Relaxed structures from a DFT study of RhH (Fm-3m)

They can include metastable forms and reference structures, such as a clean host or a free molecule. Learned potentials proposed many of the starting structures, and made any amorphous part.

A crystal (1 H and 1 Rh atoms), relaxed in rev-vdW-DF2:
2
Lattice="0 2.0119 2.0119 2.0119 0 2.0119 2.0119 2.0119 0" pbc="T T T"
Rh 0 0 0
H 2.012 2.012 2.012
